Relaxed structures from a DFT study of Si on Ga's site at the threading screw (c-type) dislocation in GaN (P63mc)

They can include metastable forms and reference structures, such as a clean host or a free molecule. Learned potentials proposed many of the starting structures, and made any amorphous part.

The defect in the dipole's cell (Ga335N336Si, charge +1), relaxed in r2SCAN:
672
Lattice="17.5781 -19.2567 2.5678 20.6375 19.2567 -2.5087 0 0 10.3674" pbc="T T T"
N 16.977 10.524 -1.362
N 15.388 13.287 -1.429
N 20.152 10.542 -1.259
N 23.324 10.559 -1.31
N 24.903 13.328 -1.298
N 18.558 13.299 -1.215
N 21.73 13.32 -1.176
N 20.117 16.082 -0.971
N 23.294 16.093 -1.002
Ga 13.758 8.687 -0.938
Ga 26.528 8.731 -0.882
Ga 15.354 11.438 -0.829
Ga 15.353 5.941 -0.674
Ga 24.931 5.986 -0.673
Ga 16.95 8.692 -0.703
Ga 23.337 8.725 -0.671
Ga 24.931 11.477 -0.736
Ga 20.144 8.709 -0.61
Ga 18.546 11.446 -0.64
Ga 21.738 11.466 -0.61
Ga 16.943 14.186 -0.603
Ga 18.55 5.956 -0.522
Ga 21.742 5.973 -0.518
Ga 20.133 14.207 -0.482
Ga 23.327 14.221 -0.521
N 4.245 3.237 -0.255
Ga 16.963 3.207 -0.338
Ga 20.155 3.22 -0.286
Ga 23.34 3.24 -0.349
Ga 18.515 16.951 -0.272
Ga 21.706 16.961 -0.239
Ga 12.204 0.459 0.011
Ga 15.393 0.464 -0.017
Ga 18.576 0.467 -0.004
Ga 21.746 0.479 0.006
Ga 24.888 0.51 -0.019
N 7.497 3.225 0.05
N 9.267 0.386 0.227
Ga 2.63 2.285 0.228
N 32.663 3.221 0.174
Ga 5.829 2.284 0.346
Ga 23.388 -2.27 0.37
Ga 34.429 2.235 0.426
Ga 13.833 -2.283 0.477
N 9.058 5.944 0.489
N 31.238 6.001 0.532
Ga 26.562 -2.243 0.586
N 29.702 3.263 0.668
N 10.628 8.699 0.677
Ga 24.985 -5.028 0.765
N 8.952 -3.144 0.773
N 10.744 3.208 0.795
N 29.66 8.743 0.757
N 7.437 -5.923 0.919
Ga 12.252 -5.018 0.91
Ga 10.64 -2.241 0.934
Ga 9.055 2.381 0.862
Ga 7.4 5.027 0.863
N 28.045 5.989 0.941
Ga 32.907 5.142 0.953
N 12.229 5.938 0.955
N 13.801 8.691 1.017
N 31.366 -3.183 1.088
Si 31.267 2.846 1.122
Ga 8.994 7.773 1.135
N 26.486 8.741 1.073
N 15.397 11.442 1.124
Ga 10.659 -7.762 1.152
Ga 28.149 -5.026 1.164
N 24.904 11.499 1.219
N 5.817 -3.163 1.309
Ga 31.189 0.299 1.276
N 26.514 3.189 1.342
N 15.38 5.913 1.282
N 24.908 5.958 1.283
N 16.972 8.682 1.251
N 20.147 8.701 1.342
N 23.32 8.72 1.282
N 18.561 11.459 1.312
N 21.732 11.477 1.343
N 16.982 14.226 1.347
Ga 29.746 -7.806 1.418
Ga 9.069 -4.979 1.363
N 13.808 3.13 1.425
Ga 10.59 5.018 1.377
Ga 29.681 5.147 1.376
N 18.561 5.927 1.433
N 21.739 5.944 1.436
N 23.314 14.252 1.434
Ga 7.484 -7.765 1.503
N 34.525 -3.195 1.476
Ga 29.697 -2.296 1.506
Ga 12.172 7.779 1.518
N 20.145 14.234 1.471
Ga 31.333 -5.059 1.639
N 28.226 0.389 1.631
N 16.982 3.159 1.619
N 23.345 3.183 1.609
Ga 28.109 7.835 1.564
Ga 13.765 10.53 1.62
N 7.164 -0.371 1.656
N 32.9 -0.434 1.684
N 20.165 3.174 1.67
Ga 26.526 10.578 1.719
N 18.559 16.995 1.678
N 21.718 17 1.715
Ga 5.881 -5.028 1.78
N 1.014 -0.41 1.844
N 4.162 -0.391 1.798
Ga 26.521 5.067 1.838
Ga 15.354 7.775 1.82
Ga 15.372 13.259 1.804
Ga 7.401 -2.252 1.883
N 36.036 -0.407 1.906
N 29.502 -0.26 1.933
N 15.423 0.39 1.939
N 24.989 0.419 1.947
Ga 28.071 2.283 1.925
Ga 13.759 5.021 1.853
Ga 24.932 7.816 1.852
Ga 16.957 10.522 1.868
Ga 23.339 10.56 1.92
Ga 24.934 13.322 1.93
N 12.257 0.284 1.967
N 18.599 0.414 1.952
N 21.786 0.423 1.963
Ga 12.237 2.215 2.043
Ga 18.551 7.785 1.981
Ga 21.744 7.802 1.993
Ga 20.147 10.541 1.971
Ga 18.55 13.282 2.012
Ga 32.899 -2.322 2.093
Ga 16.957 5.035 2.083
Ga 23.34 5.06 2.083
Ga 21.74 13.299 2.053
Ga 4.252 -2.28 2.179
N 2.616 2.349 2.183
Ga 20.151 5.047 2.153
Ga 23.327 16.056 2.224
N 15.347 -16.037 2.332
N 18.595 -16.027 2.253
N 17.027 -2.339 2.272
N 20.221 -2.329 2.253
N 23.426 -2.324 2.329
Ga 8.809 0.341 2.301
Ga 15.389 2.283 2.306
Ga 24.937 2.314 2.286
N 5.806 2.378 2.295
Ga 20.133 16.037 2.258
N 13.846 -2.363 2.429
Ga 18.572 2.295 2.387
Ga 21.758 2.305 2.389
N 34.43 2.34 2.371
N 16.999 -13.296 2.518
N 20.213 -13.29 2.511
N 18.625 -5.073 2.479
N 21.824 -5.067 2.523
N 18.614 -10.553 2.61
N 17.022 -7.812 2.632
N 20.222 -7.811 2.612
N 15.43 -5.08 2.583
N 26.66 -2.335 2.564
Ga 2.599 0.458 2.582
Ga 5.718 0.472 2.577
N 13.805 -13.278 2.688
N 23.429 -13.294 2.684
N 21.822 -10.551 2.678
N 15.416 -10.548 2.699
N 23.424 -7.805 2.743
N 25.023 -5.053 2.72
Ga 13.853 -0.46 2.745
Ga 17.014 -0.455 2.691
Ga 20.191 -0.449 2.694
Ga 23.376 -0.437 2.721
Ga 26.562 -0.442 2.75
Ga 34.415 0.423 2.672
Ga 37.642 0.446 2.658
Ga 17.003 -16.98 2.805
N 13.824 -7.811 2.804
N 8.969 2.267 2.818
N 31.243 2.602 2.759
N 7.427 5.055 2.816
N 25.025 -10.554 2.904
N 12.214 -10.527 2.936
N 12.241 -5.089 2.862
N 10.686 -2.423 2.893
N 32.876 5.098 2.886
N 26.616 -7.795 3.018
Ga 18.626 -3.203 2.971
Ga 21.813 -3.194 3.003
Ga 4.205 3.208 2.971
Ga 18.613 -14.226 3.066
Ga 21.799 -14.224 3.143
N 10.619 -7.766 3.109
N 28.223 -5.029 3.123
Ga 15.453 -3.209 3.063
Ga 10.723 -0.535 3.099
N 9.039 7.76 3.092
Ga 15.427 -14.231 3.158
Ga 17.028 -11.472 3.25
Ga 20.211 -11.469 3.239
Ga 17.039 -5.959 3.202
Ga 20.219 -5.955 3.175
Ga 25.014 -3.174 3.167
Ga 18.625 -8.714 3.257
Ga 21.807 -8.711 3.315
Ga 23.402 -5.948 3.296
N 9.017 -4.989 3.324
Ga 7.382 3.175 3.262
N 10.634 4.965 3.339
N 29.639 5.073 3.319
Ga 23.393 -11.472 3.393
Ga 13.849 -11.441 3.418
Ga 15.445 -8.711 3.351
N 29.795 -7.798 3.375
Ga 13.864 -5.966 3.387
Ga 12.31 -3.237 3.362
Ga 32.946 3.21 3.357
Ga 24.987 -8.714 3.522
N 7.439 -7.749 3.46
N 29.951 -2.357 3.45
N 12.213 7.744 3.475
N 28.075 7.81 3.519
Ga 12.252 -8.686 3.586
Ga 26.578 -5.944 3.582
N 31.42 -5.064 3.589
N 13.802 10.517 3.575
Ga 10.66 -11.418 3.722
Ga 10.664 -5.924 3.731
N 5.85 -4.979 3.738
Ga 28.233 -3.186 3.689
Ga 8.987 5.918 3.713
N 26.496 10.571 3.674
Ga 28.161 -8.718 3.847
N 7.434 -2.171 3.841
N 27.983 2.28 3.833
N 13.805 4.979 3.81
N 26.473 5.048 3.79
Ga 31.309 5.971 3.763
N 15.387 7.754 3.775
N 24.906 7.804 3.805
N 16.978 10.523 3.82
N 15.393 13.285 3.754
Ga 9.069 -8.676 3.915
Ga 29.944 -0.437 3.947
N 18.565 7.77 3.934
N 21.738 7.788 3.946
Ga 10.581 8.688 3.904
N 20.153 10.541 3.923
N 23.323 10.56 3.873
N 24.903 13.33 3.885
Ga 29.761 -5.966 3.999
Ga 9.086 -3.16 3.977
N 32.997 -2.221 4.04
N 12.25 2.173 3.987
Ga 10.572 3.132 3.989
Ga 29.618 3.26 3.974
N 16.978 5.005 4.037
N 23.318 5.034 4.036
Ga 29.709 8.736 3.987
N 18.566 13.294 3.964
N 21.732 13.319 4.007
Ga 7.484 -5.922 4.147
N 4.259 -2.233 4.134
N 20.152 5.021 4.106
N 24.891 2.28 4.235
Ga 12.162 5.923 4.183
Ga 28.1 5.999 4.196
Ga 13.759 8.686 4.245
N 20.127 16.077 4.214
N 23.299 16.092 4.181
Ga 31.396 -3.267 4.331
N 15.393 2.242 4.26
N 18.571 2.26 4.341
N 21.742 2.271 4.342
Ga 26.522 8.741 4.306
Ga 15.356 11.437 4.353
Ga 24.93 11.48 4.449
Ga 5.901 -3.173 4.534
N 2.646 0.499 4.534
N 5.851 0.533 4.509
Ga 15.353 5.94 4.509
Ga 24.923 5.991 4.514
Ga 16.95 8.691 4.48
Ga 23.334 8.727 4.513
Ga 18.548 11.443 4.541
N 16.988 -0.493 4.646
N 20.172 -0.486 4.648
N 34.506 0.491 4.627
N 37.677 0.492 4.61
Ga 13.751 3.193 4.648
Ga 26.507 3.257 4.593
Ga 20.144 8.708 4.573
Ga 21.739 11.465 4.574
Ga 16.953 14.183 4.566
Ga 34.527 -3.221 4.692
N 13.785 -0.51 4.701
N 23.333 -0.481 4.673
N 26.426 -0.492 4.704
Ga 18.549 5.955 4.662
Ga 21.739 5.973 4.666
Ga 20.137 14.204 4.701
Ga 23.328 14.221 4.663
N 16.998 -16.919 4.759
N 31.337 0.573 4.779
Ga 16.962 3.207 4.845
Ga 23.332 3.239 4.84
N 18.611 -3.229 4.926
Ga 7.511 -0.403 4.894
Ga 28.076 0.43 4.902
N 4.249 3.236 4.928
Ga 20.153 3.219 4.898
Ga 18.528 16.945 4.909
Ga 21.712 16.961 4.943
N 18.607 -14.18 5.02
N 15.402 -3.232 5.019
N 21.817 -3.226 4.959
Ga 4.261 -0.451 5.031
Ga 32.865 -0.437 5.033
N 15.407 -14.186 5.11
N 21.805 -14.171 5.096
N 20.222 -5.967 5.129
N 25.026 -3.228 5.128
Ga 1.061 -0.465 5.069
Ga 36.091 -0.482 5.116
N 10.47 -0.406 5.08
N 17.012 -11.446 5.203
N 20.214 -11.443 5.192
N 18.618 -8.706 5.21
N 17.016 -5.967 5.156
Ga 12.204 0.459 5.195
Ga 15.393 0.464 5.167
Ga 18.578 0.466 5.18
Ga 21.75 0.477 5.19
Ga 24.9 0.506 5.17
N 7.498 3.223 5.234
N 23.417 -11.454 5.347
N 15.415 -8.701 5.305
N 21.823 -8.71 5.269
N 13.805 -5.959 5.343
N 23.428 -5.97 5.252
N 12.174 -3.204 5.325
N 32.834 3.233 5.281
N 13.818 -11.433 5.371
N 9.268 0.385 5.411
Ga 2.636 2.284 5.412
Ga 15.425 -16.071 5.55
Ga 18.604 -16.056 5.48
N 12.209 -8.694 5.542
N 25.024 -8.725 5.478
N 26.629 -5.967 5.539
Ga 17.017 -2.285 5.501
Ga 20.205 -2.282 5.48
Ga 5.831 2.282 5.53
N 28.264 -3.186 5.635
Ga 23.392 -2.271 5.552
Ga 34.476 2.257 5.597
Ga 17.024 -13.304 5.747
Ga 20.202 -13.3 5.74
N 10.62 -11.449 5.674
N 10.599 -5.93 5.69
Ga 18.622 -5.035 5.709
Ga 13.834 -2.282 5.661
N 9.057 5.939 5.672
N 31.254 5.971 5.716
Ga 18.619 -10.545 5.84
N 28.208 -8.737 5.804
Ga 20.215 -7.79 5.841
Ga 15.437 -5.035 5.814
Ga 21.807 -5.034 5.751
Ga 26.569 -2.266 5.78
Ga 13.866 -13.278 5.938
Ga 23.384 -13.307 5.909
Ga 15.442 -10.536 5.933
Ga 21.802 -10.548 5.907
N 9.029 -8.691 5.87
Ga 17.032 -7.787 5.864
Ga 24.987 -5.032 5.948
Ga 31.274 2.198 5.859
N 29.623 3.219 5.904
N 10.626 8.688 5.86
N 29.669 8.733 5.942
Ga 13.846 -7.782 6.036
Ga 23.399 -7.794 5.971
N 29.805 -5.967 5.955
N 8.953 -3.142 5.956
Ga 9.055 2.38 6.046
N 10.745 3.205 5.979
Ga 7.399 5.024 6.046
Ga 24.987 -10.562 6.13
N 7.437 -5.921 6.103
Ga 12.252 -5.017 6.094
Ga 10.641 -2.24 6.117
Ga 32.893 5.024 6.098
N 12.229 5.933 6.139
N 28.082 5.967 6.146
Ga 12.254 -10.528 6.167
Ga 26.576 -7.797 6.242
N 13.801 8.68 6.2
Ga 10.66 -7.759 6.336
Ga 28.159 -5.028 6.335
N 31.401 -3.185 6.265
Ga 8.992 7.767 6.318
N 26.497 8.732 6.26
N 15.402 11.415 6.306
N 16.975 8.671 6.434
N 24.909 11.495 6.403
Ga 9.07 -4.978 6.547
N 5.819 -3.162 6.492
N 26.52 3.163 6.546
Ga 29.729 5.034 6.549
N 15.381 5.909 6.466
N 24.918 5.95 6.468
N 20.152 8.692 6.526
N 23.326 8.716 6.467
N 18.571 11.437 6.494
N 21.737 11.473 6.527
N 17.005 14.167 6.52
Ga 29.749 -7.806 6.601
N 34.553 -3.2 6.642
Ga 29.736 -2.261 6.646
N 13.808 3.128 6.609
Ga 10.589 5.015 6.561
N 18.563 5.923 6.617
N 21.744 5.939 6.621
N 23.317 14.251 6.617
Ga 7.483 -7.761 6.688
Ga 12.171 7.773 6.701
Ga 28.124 7.813 6.748
N 20.149 14.228 6.656
Ga 31.34 -5.055 6.821
N 7.166 -0.371 6.84
N 16.983 3.157 6.803
N 23.348 3.177 6.796
Ga 13.765 10.517 6.803
N 28.248 0.339 6.883
N 20.166 3.172 6.854
Ga 26.531 10.571 6.903
N 18.555 16.985 6.868
N 21.72 17.001 6.898
Ga 5.882 -5.027 6.964
N 1.028 -0.411 7.026
N 4.167 -0.391 6.981
N 32.919 -0.419 7.045
Ga 28.153 2.279 7.041
Ga 13.759 5.018 7.037
Ga 26.539 5.051 7.012
Ga 15.356 7.769 7.004
Ga 24.94 7.809 7.035
Ga 15.382 13.226 6.984
Ga 7.402 -2.251 7.066
N 36.085 -0.418 7.077
N 15.422 0.389 7.123
N 18.599 0.413 7.136
N 21.784 0.42 7.147
N 24.981 0.408 7.13
Ga 16.963 10.508 7.051
Ga 23.343 10.556 7.103
Ga 24.937 13.319 7.114
Ga 32.935 -2.344 7.245
N 29.522 -0.354 7.217
N 12.257 0.283 7.151
Ga 12.237 2.213 7.227
Ga 18.555 7.779 7.165
Ga 21.749 7.796 7.177
Ga 20.155 10.53 7.155
Ga 18.568 13.251 7.198
Ga 21.745 13.296 7.237
Ga 16.959 5.033 7.267
Ga 20.155 5.044 7.337
Ga 23.347 5.054 7.267
N 18.61 -16.027 7.437
Ga 4.255 -2.279 7.362
N 20.218 -2.33 7.436
N 2.618 2.35 7.369
Ga 20.141 16.033 7.441
Ga 23.329 16.056 7.408
N 15.4 -16.03 7.509
N 17.026 -2.34 7.455
N 23.419 -2.329 7.512
Ga 8.81 0.342 7.486
Ga 15.389 2.282 7.49
Ga 24.949 2.306 7.466
N 5.806 2.378 7.479
N 13.845 -2.364 7.612
Ga 18.573 2.294 7.571
Ga 21.761 2.303 7.573
N 34.438 2.344 7.565
N 17.006 -13.292 7.701
N 20.215 -13.29 7.694
N 18.623 -5.074 7.663
N 21.819 -5.069 7.706
N 18.615 -10.552 7.793
N 17.02 -7.813 7.817
N 20.22 -7.811 7.795
N 15.428 -5.081 7.767
N 26.646 -2.368 7.755
Ga 31.346 0.417 7.804
Ga 34.511 0.433 7.827
Ga 37.666 0.445 7.84
Ga 2.607 0.459 7.766
Ga 5.721 0.473 7.761
N 13.805 -13.284 7.89
N 23.429 -13.297 7.867
N 21.82 -10.553 7.861
N 15.414 -10.55 7.886
N 23.419 -7.811 7.926
N 25.013 -5.067 7.904
Ga 13.853 -0.461 7.929
Ga 17.014 -0.456 7.875
Ga 26.564 -0.457 7.91
Ga 20.19 -0.45 7.877
Ga 23.373 -0.441 7.905
N 31.239 2.309 7.924
Ga 17.023 -16.981 7.99
N 13.823 -7.813 7.988
N 12.241 -5.09 8.046
N 8.969 2.267 8.003
N 7.427 5.056 8
N 25.02 -10.564 8.086
N 12.214 -10.532 8.121
N 10.686 -2.423 8.077
N 32.853 5.035 8.073
Ga 18.616 -14.226 8.249
N 26.603 -7.824 8.198
Ga 15.452 -3.21 8.247
Ga 18.624 -3.204 8.155
Ga 21.808 -3.197 8.187
Ga 4.205 3.209 8.155
Ga 15.434 -14.23 8.338
Ga 21.799 -14.226 8.326
N 10.62 -7.768 8.293
N 28.193 -5.117 8.291
Ga 10.723 -0.536 8.283
N 9.038 7.759 8.276
Ga 17.027 -11.471 8.433
Ga 20.21 -11.47 8.423
Ga 18.623 -8.714 8.441
Ga 17.037 -5.96 8.387
Ga 20.216 -5.956 8.359
Ga 24.996 -3.187 8.354
Ga 7.382 3.175 8.447
Ga 32.846 3.152 8.444
Ga 15.442 -8.714 8.535
Ga 21.803 -8.714 8.499
Ga 23.393 -5.955 8.48
N 9.018 -4.99 8.508
Ga 12.31 -3.238 8.546
N 10.634 4.965 8.523
N 29.666 5.009 8.508
Ga 13.843 -11.458 8.602
Ga 23.39 -11.477 8.577
N 7.443 -7.753 8.644
N 29.792 -7.824 8.557
Ga 13.863 -5.969 8.571
N 29.903 -2.601 8.577
Ga 24.977 -8.728 8.706
N 12.212 7.744 8.659
N 28.084 7.792 8.703
Ga 12.251 -8.694 8.77
Ga 26.55 -5.984 8.767
N 31.424 -5.13 8.77
Ga 28.163 -3.301 8.846
N 13.799 10.517 8.76
Ga 10.665 -11.452 8.898
Ga 10.664 -5.927 8.914
N 5.852 -4.98 8.922
Ga 8.986 5.918 8.897
Ga 31.3 5.953 8.931
N 26.498 10.564 8.858
Ga 28.155 -8.733 9.03
N 7.434 -2.171 9.025
N 28.033 2.27 9.019
N 13.805 4.979 8.994
N 26.48 5.038 8.965
N 15.387 7.754 8.959
N 24.909 7.799 8.988
Ga 9.073 -8.685 9.097
Ga 29.748 3.154 9.064
N 18.565 7.771 9.118
N 21.739 7.788 9.13
Ga 10.58 8.688 9.088
Ga 29.754 -5.999 9.181
Ga 9.086 -3.161 9.161
N 33.04 -2.419 9.184
Ga 29.628 -0.844 9.188
N 12.249 2.172 9.171
Ga 10.572 3.132 9.172
N 16.978 5.005 9.221
N 23.322 5.035 9.219
Ga 29.711 8.728 9.166
Ga 7.486 -5.925 9.33
N 4.259 -2.233 9.318
N 20.153 5.021 9.29
Ga 28.121 5.966 9.346
N 15.393 2.242 9.443
N 24.903 2.282 9.418
Ga 12.162 5.923 9.367
Ga 31.389 -3.352 9.519
N 18.572 2.26 9.525
N 21.746 2.272 9.526
Ga 5.902 -3.174 9.717
N 31.335 -0.007 9.741
N 2.646 0.501 9.719
N 5.85 0.534 9.693
Ga 26.534 3.253 9.749
N 16.987 -0.494 9.83
N 20.169 -0.486 9.831
N 34.524 0.493 9.779
N 37.678 0.491 9.797
Ga 13.752 3.193 9.831
Ga 34.574 -3.317 9.888
N 13.784 -0.511 9.885
N 23.325 -0.481 9.858
N 26.403 -0.485 9.866
N 17 -16.919 9.95
Ga 28.017 0.511 10.037
N 18.609 -3.23 10.11
N 21.814 -3.227 10.143
Ga 33.076 -0.704 10.07
Ga 7.51 -0.403 10.079
N 18.607 -14.179 10.204
N 15.402 -3.233 10.203
Ga 4.261 -0.45 10.216
N 15.41 -14.189 10.294
N 21.805 -14.17 10.28
N 17.014 -5.969 10.341
N 20.221 -5.968 10.313
N 25.022 -3.225 10.313
Ga 1.064 -0.465 10.257
Ga 36.108 -0.484 10.318
N 10.469 -0.407 10.264
N 17.011 -11.447 10.387
N 20.214 -11.442 10.376
N 18.617 -8.707 10.394
N 23.426 -5.97 10.437
N 23.416 -11.455 10.531
N 15.412 -8.708 10.49
N 21.822 -8.71 10.453
N 13.805 -5.962 10.527
N 12.174 -3.205 10.509
N 13.809 -11.452 10.557
Ga 15.417 -16.066 10.738
Ga 18.604 -16.054 10.664
N 12.208 -8.7 10.726
N 25.022 -8.726 10.663
N 26.622 -5.972 10.727
Ga 17.017 -2.285 10.685
Ga 20.203 -2.282 10.664
N 28.236 -3.198 10.813
Ga 17.023 -13.305 10.93
Ga 20.202 -13.299 10.923
N 10.621 -11.465 10.856
N 10.598 -5.932 10.874
Ga 18.621 -5.036 10.893
Ga 21.806 -5.034 10.936
Ga 18.617 -10.546 11.024
N 28.204 -8.738 10.988
Ga 17.029 -7.791 11.047
Ga 20.214 -7.791 11.025
Ga 15.436 -5.036 10.998
Ga 13.846 -13.308 11.094
Ga 23.384 -13.307 11.094
Ga 15.435 -10.546 11.112
Ga 21.801 -10.548 11.091
N 9.03 -8.697 11.053
N 29.793 -5.968 11.14
Ga 13.844 -7.785 11.218
Ga 23.398 -7.793 11.155
Ga 24.986 -10.562 11.315
Ga 12.251 -10.536 11.346
Ga 26.573 -7.797 11.429
